Relaxed crystal structures

W4IrBC3 (P63mc), relaxed in r2SCAN:
{"group": "P6_3mc", "cell": {"a": 2.902, "c": 27.311}, "sites": [["W", "2b", "1/3", "2/3", 0], ["W", "2b", "1/3", "2/3", 0.1033], ["W", "2b", "1/3", "2/3", 0.2073], ["W", "2b", "1/3", "2/3", 0.3113], ["Ir", "2b", "1/3", "2/3", 0.419], ["C", "2b", "1/3", "2/3", 0.5509], ["C", "2b", "1/3", "2/3", 0.6555], ["C", "2b", "1/3", "2/3", 0.76], ["B", "2b", "1/3", "2/3", 0.871]]}

W7Os3B2C6 (P-6m2), relaxed in r2SCAN:
{"group": "P-6m2", "cell": {"a": 2.89, "c": 27.162}, "sites": [["W", "1a", 0, 0, 0], ["W", "2g", 0, 0, 0.1047], ["W", "2g", 0, 0, 0.2094], ["W", "2g", 0, 0, 0.3135], ["C", "2h", "1/3", "2/3", 0.0524], ["C", "2h", "1/3", "2/3", 0.1571], ["C", "2h", "1/3", "2/3", 0.262], ["Os", "2h", "1/3", "2/3", 0.394], ["Os", "1d", "1/3", "2/3", 0.5], ["B", "2g", 0, 0, 0.4464]]}

W5Os3B2C5 (R3m), relaxed in r2SCAN:
{"group": "R3m", "cell": {"a": 2.894, "c": 66.256}, "sites": [["W", "3a", 0, 0, 0], ["W", "3a", 0, 0, 0.0427], ["W", "3a", 0, 0, 0.0856], ["W", "3a", 0, 0, 0.1285], ["W", "3a", 0, 0, 0.1715], ["Os", "3a", 0, 0, 0.2136], ["Os", "3a", 0, 0, 0.2569], ["Os", "3a", 0, 0, 0.3002], ["C", "3a", 0, 0, 0.3544], ["C", "3a", 0, 0, 0.3974], ["C", "3a", 0, 0, 0.4404], ["C", "3a", 0, 0, 0.4833], ["C", "3a", 0, 0, 0.5258], ["B", "3a", 0, 0, 0.9027], ["B", "3a", 0, 0, 0.9458]]}

W5Os3B2C5 (R3m), no spin, relaxed in r2SCAN:
{"group": "R3m", "cell": {"a": 2.893, "c": 66.281}, "sites": [["W", "3a", 0, 0, 0], ["W", "3a", 0, 0, 0.0426], ["W", "3a", 0, 0, 0.0855], ["W", "3a", 0, 0, 0.1284], ["W", "3a", 0, 0, 0.1712], ["Os", "3a", 0, 0, 0.2134], ["Os", "3a", 0, 0, 0.2565], ["Os", "3a", 0, 0, 0.3], ["C", "3a", 0, 0, 0.3544], ["C", "3a", 0, 0, 0.3974], ["C", "3a", 0, 0, 0.4404], ["C", "3a", 0, 0, 0.4833], ["C", "3a", 0, 0, 0.5259], ["B", "3a", 0, 0, 0.5682], ["B", "3a", 0, 0, 0.6118]]}

TaW3IrC4 (P63mc), relaxed in r2SCAN:
{"group": "P6_3mc", "cell": {"a": 2.919, "c": 27.182}, "sites": [["Ta", "2b", "1/3", "2/3", 0], ["W", "2b", "1/3", "2/3", 0.1051], ["W", "2b", "1/3", "2/3", 0.2097], ["W", "2b", "1/3", "2/3", 0.314], ["Ir", "2b", "1/3", "2/3", 0.4155], ["C", "2b", "1/3", "2/3", 0.5549], ["C", "2b", "1/3", "2/3", 0.6585], ["C", "2b", "1/3", "2/3", 0.7628], ["C", "2b", "1/3", "2/3", 0.868]]}

W7Os3B2C6 (P-6m2), no spin, relaxed in r2SCAN:
{"group": "P-6m2", "cell": {"a": 2.889, "c": 27.212}, "sites": [["W", "1a", 0, 0, 0], ["W", "2g", 0, 0, 0.1045], ["W", "2g", 0, 0, 0.209], ["W", "2g", 0, 0, 0.3128], ["C", "2h", "1/3", "2/3", 0.0523], ["C", "2h", "1/3", "2/3", 0.1568], ["C", "2h", "1/3", "2/3", 0.2614], ["Os", "2h", "1/3", "2/3", 0.3938], ["Os", "1d", "1/3", "2/3", 0.5], ["B", "2i", "2/3", "1/3", 0.4465]]}

W7Os3B2C6 (P3m1), relaxed in r2SCAN:
{"group": "P3m1", "cell": {"a": 2.887, "c": 27.174}, "sites": [["W", "1a", 0, 0, 0], ["W", "1a", 0, 0, 0.104], ["W", "1a", 0, 0, 0.2088], ["W", "1a", 0, 0, 0.3134], ["W", "1a", 0, 0, 0.4181], ["W", "1a", 0, 0, 0.5228], ["W", "1a", 0, 0, 0.6278], ["C", "1b", "1/3", "2/3", 0.0515], ["C", "1b", "1/3", "2/3", 0.1562], ["C", "1b", "1/3", "2/3", 0.261], ["C", "1b", "1/3", "2/3", 0.3658], ["C", "1b", "1/3", "2/3", 0.4707], ["C", "1b", "1/3", "2/3", 0.5754], ["B", "1b", "1/3", "2/3", 0.6859], ["B", "1a", 0, 0, 0.7102], ["Os", "1b", "1/3", "2/3", 0.7657], ["Os", "1a", 0, 0, 0.842], ["Os", "1b", "1/3", "2/3", 0.9191]]}
